Relaxed crystal structures

Ca4HgSe5 (R3m), relaxed in r2SCAN:
{"group": "R3m", "cell": {"a": 4.587, "c": 56.118}, "sites": [["Ca", "3a", 0, 0, 0], ["Ca", "3a", 0, 0, 0.2047], ["Ca", "3a", 0, 0, 0.4015], ["Ca", "3a", 0, 0, 0.8031], ["Hg", "3a", 0, 0, 0.6018], ["Se", "3a", 0, 0, 0.154], ["Se", "3a", 0, 0, 0.3508], ["Se", "3a", 0, 0, 0.5541], ["Se", "3a", 0, 0, 0.7524], ["Se", "3a", 0, 0, 0.949]]}

Ca4CdSe5 (R3m), relaxed in r2SCAN:
{"group": "R3m", "cell": {"a": 4.567, "c": 56.334}, "sites": [["Ca", "3a", 0, 0, 0], ["Ca", "3a", 0, 0, 0.2049], ["Ca", "3a", 0, 0, 0.4016], ["Ca", "3a", 0, 0, 0.8032], ["Cd", "3a", 0, 0, 0.6021], ["Se", "3a", 0, 0, 0.1545], ["Se", "3a", 0, 0, 0.3512], ["Se", "3a", 0, 0, 0.5551], ["Se", "3a", 0, 0, 0.7528], ["Se", "3a", 0, 0, 0.9493]]}

Mg4ZnS5 (R3m), relaxed in r2SCAN:
{"group": "R3m", "cell": {"a": 3.962, "c": 48.639}, "sites": [["Mg", "3a", 0, 0, 0], ["Mg", "3a", 0, 0, 0.2031], ["Mg", "3a", 0, 0, 0.401], ["Mg", "3a", 0, 0, 0.802], ["Zn", "3a", 0, 0, 0.6014], ["S", "3a", 0, 0, 0.1527], ["S", "3a", 0, 0, 0.3506], ["S", "3a", 0, 0, 0.5534], ["S", "3a", 0, 0, 0.7517], ["S", "3a", 0, 0, 0.9496]]}
